Relaxed crystal structures

LuOBr (R-3m), relaxed in r2SCAN+rVV10:
{"group": "R-3m", "cell": {"a": 3.726, "c": 29.345}, "sites": [["Lu", "6c", 0, 0, 0.1193], ["O", "6c", 0, 0, 0.1952], ["Br", "6c", 0, 0, 0.3881]]}

ScOI (P21/c), relaxed in r2SCAN+rVV10:
{"group": "P2_1/a", "cell": {"a": 7.199, "b": 3.922, "c": 9.626, "beta": 87.33}, "sites": [["Sc", "4e", 0.1192, 0.2472, 0.0965], ["O", "4e", 0.124, 0.7441, 0.0154], ["I", "4e", 0.1452, 0.9758, 0.6818]]}

ErOI (P4/ncc), relaxed in r2SCAN+rVV10:
{"group": "P4/ncc", "origin": 2, "cell": {"a": 8.644, "c": 19.457}, "sites": [["Er", "4c", 0.25, 0.25, 0.0544], ["Er", "16g", 0.6497, 0.4496, 0.0551], ["O", "4b", 0.75, 0.25, 0], ["O", "16g", 0.4501, 0.35, -0.0006], ["I", "4c", 0.25, 0.25, 0.8458], ["I", "16g", 0.6527, 0.451, 0.8485]]}

ScSI (Pmmn), relaxed in r2SCAN:
{"group": "Pmmn", "origin": 2, "cell": {"a": 3.922, "b": 5.08, "c": 9.377}, "sites": [["Sc", "2a", 0.25, 0.25, 0.1085], ["S", "2b", 0.25, 0.75, 0.0709], ["I", "2b", 0.25, 0.75, 0.6653]]}
